Relaxed structures: Pm-3m ErMg(110) on R-3 ZnSnF6(01-12)

4 cells of ErMg(110) on 3 of ZnSnF6(01-12), with [1-10] along [01-1-1]; the film is strained by +3.5% and +0.0% in the plane and −0.1% along its normal. The learned potential PET-MAD placed the film on the substrate, for up to three pairs of terminations. DFT then relaxed up to 6 Å on each side of the interface, with the rest of the substrate held and the rest of the film rigid, and the same atoms of each slab alone.

The interface (20 Er, 90 F, 20 Mg, 15 Sn and 15 Zn atoms), relaxed in r2SCAN+rVV10:
160
Lattice="0 5.4848 0 -15.0001 0 0 0 0 44.8" pbc="T T F"
F -11.791 4.758 7.131
F -6.791 4.758 7.131
F -1.791 4.758 7.131
F -14.153 0.159 8.44
F -9.153 0.159 8.44
F -4.153 0.159 8.44
F -13.511 2.898 8.383
F -8.511 2.898 8.383
F -3.511 2.898 8.383
Sn -12.523 4.571 8.875
Sn -7.523 4.571 8.875
Sn -2.523 4.571 8.875
Zn -14.989 1.805 9.075
Zn -9.989 1.805 9.075
Zn -4.989 1.805 9.075
F -11.631 0.788 9.469
F -6.631 0.788 9.469
F -1.631 0.788 9.469
F -10.963 3.456 9.457
F -5.963 3.456 9.457
F -0.963 3.456 9.457
F -13.174 4.374 10.748
F -8.174 4.374 10.748
F -3.174 4.374 10.748
F -14.212 1.616 10.89
F -9.212 1.616 10.89
F -4.212 1.616 10.89
F -11.593 2.421 12.129
F -6.593 2.421 12.129
F -1.593 2.421 12.129
F -10.874 5.192 12.124
F -5.874 5.192 12.124
F -0.874 5.192 12.124
Sn -10 1.39 12.68
Sn -5 1.39 12.68
Sn 0 1.39 12.68
Zn -12.5 4.132 12.68
Zn -7.5 4.132 12.68
Zn -2.5 4.132 12.68
F -13.391 0.372 13.221
F -8.391 0.372 13.221
F -3.391 0.372 13.221
F -14.13 3.082 13.227
F -9.13 3.082 13.227
F -4.13 3.082 13.227
F -10.739 1.165 14.502
F -5.739 1.165 14.502
F -0.739 1.165 14.502
F -11.761 3.894 14.539
F -6.761 3.894 14.539
F -1.761 3.894 14.539
F -13.37 1.977 15.815
F -8.37 1.977 15.815
F -3.37 1.977 15.815
F -14.109 4.687 15.82
F -9.109 4.687 15.82
F -4.109 4.687 15.82
Zn -10 0.927 16.362
Zn -5 0.927 16.362
Zn 0 0.927 16.362
Sn -12.5 3.669 16.362
Sn -7.5 3.669 16.362
Sn -2.5 3.669 16.362
F -10.891 2.651 16.903
F -5.891 2.651 16.903
F -0.891 2.651 16.903
F -11.63 5.361 16.909
F -6.63 5.361 16.909
F -1.63 5.361 16.909
F -14.261 0.689 18.221
F -9.261 0.689 18.221
F -4.261 0.689 18.221
F -13.239 3.444 18.184
F -8.239 3.444 18.184
F -3.239 3.444 18.184
F -11.609 1.481 19.502
F -6.609 1.481 19.502
F -1.609 1.481 19.502
F -10.87 4.256 19.497
F -5.87 4.256 19.497
F -0.87 4.256 19.497
Zn -12.394 3.195 20.029
Zn -7.318 3.156 19.963
Zn -2.369 3.159 19.998
Sn -14.918 0.471 20.064
Sn -9.913 0.498 20.118
Sn -4.855 0.518 20.124
F -14.018 2.162 20.695
F -13.449 4.763 20.811
F -3.897 3.65 20.942
F -8.676 3.882 21.062
F -6.226 2.639 21.986
F -1.594 2.691 22.012
F -0.741 5.462 21.984
F -11.422 3.246 22.202
F -6.295 5.29 22.151
F -8.569 1.709 22.634
Zn -9.56 3.406 22.72
Zn -4.786 3.923 22.685
Zn -0.117 3.859 22.947
F -3.441 5.332 22.971
F -14.365 2.137 23.337
Sn -6.757 1.278 23.536
F -3.961 2.321 23.492
Sn -2.149 1.319 23.674
Sn -12.312 1.606 23.757
F -8.704 4.839 23.93
F -13.594 4.585 24.124
F -1.488 4.022 24.46
F -5.622 4.101 24.53
F -9.937 2.806 24.634
F -11.225 5.332 25.656
Er -9.207 4.344 25.933
Er -12.984 4.009 26.077
F -3.61 5.333 26.131
F -14.909 2.847 26.211
F -3.577 2.87 26.219
F -14.884 5.321 26.242
F -7.216 5.382 26.209
F -7.502 2.923 26.253
Er -5.46 4.074 26.611
Er -1.725 4.116 26.575
F -9.348 0.893 27
F -10.926 3.293 26.954
Mg -11.298 1.346 27.227
Mg -14.762 1.342 27.479
Mg -3.607 1.33 27.497
Mg -7.377 1.383 27.494
Mg -11.149 3.954 29.748
Mg -14.807 3.941 29.752
Mg -7.4 3.948 29.769
Mg -3.61 3.976 29.765
Er -5.523 1.222 30.03
Er -1.701 1.213 30.028
Er -12.964 1.188 30.097
Er -9.281 1.189 30.103
Mg -14.867 1.207 32.591
Mg -11.117 1.207 32.591
Mg -7.367 1.207 32.591
Mg -3.617 1.207 32.591
Er -12.992 3.949 32.591
Er -9.242 3.949 32.591
Er -5.492 3.949 32.591
Er -1.742 3.949 32.591
Mg -14.867 3.952 35.23
Mg -11.117 3.952 35.23
Mg -7.367 3.952 35.23
Mg -3.617 3.952 35.23
Er -12.997 1.208 35.329
Er -9.247 1.208 35.329
Er -5.497 1.208 35.329
Er -1.747 1.208 35.329
Er -12.993 3.94 37.835
Er -9.243 3.94 37.835
Er -5.493 3.94 37.835
Er -1.743 3.94 37.835
Mg -14.869 1.199 38.023
Mg -11.119 1.199 38.023
Mg -7.369 1.199 38.023
Mg -3.619 1.199 38.023

The strained slab of Pm-3m ErMg(110) alone (20 Er and 20 Mg atoms), relaxed in r2SCAN+rVV10:
40
Lattice="0 5.4848 0 -15.0001 0 0 0 0 24" pbc="T T F"
Mg -14.055 1.901 6.58
Mg -10.305 1.901 6.58
Mg -6.555 1.901 6.58
Mg -2.804 1.901 6.58
Er -12.179 4.644 6.899
Er -8.429 4.644 6.899
Er -4.679 4.644 6.899
Er -0.929 4.644 6.899
Er -12.18 1.904 9.257
Er -8.43 1.904 9.257
Er -4.68 1.904 9.257
Er -0.93 1.904 9.257
Mg -14.055 4.647 9.433
Mg -10.305 4.647 9.433
Mg -6.555 4.647 9.433
Mg -2.804 4.647 9.433
Mg -14.054 1.904 12.003
Mg -10.304 1.904 12.003
Mg -6.554 1.904 12.003
Mg -2.804 1.904 12.003
Er -12.179 4.647 12.003
Er -8.429 4.647 12.003
Er -4.679 4.647 12.003
Er -0.929 4.647 12.003
Mg -14.054 4.65 14.641
Mg -10.304 4.65 14.641
Mg -6.554 4.65 14.641
Mg -2.804 4.65 14.641
Er -12.184 1.905 14.74
Er -8.434 1.905 14.74
Er -4.684 1.905 14.74
Er -0.934 1.905 14.74
Er -12.181 4.637 17.247
Er -8.431 4.637 17.247
Er -4.68 4.637 17.247
Er -0.93 4.637 17.247
Mg -14.056 1.896 17.434
Mg -10.306 1.896 17.434
Mg -6.556 1.896 17.434
Mg -2.806 1.896 17.434
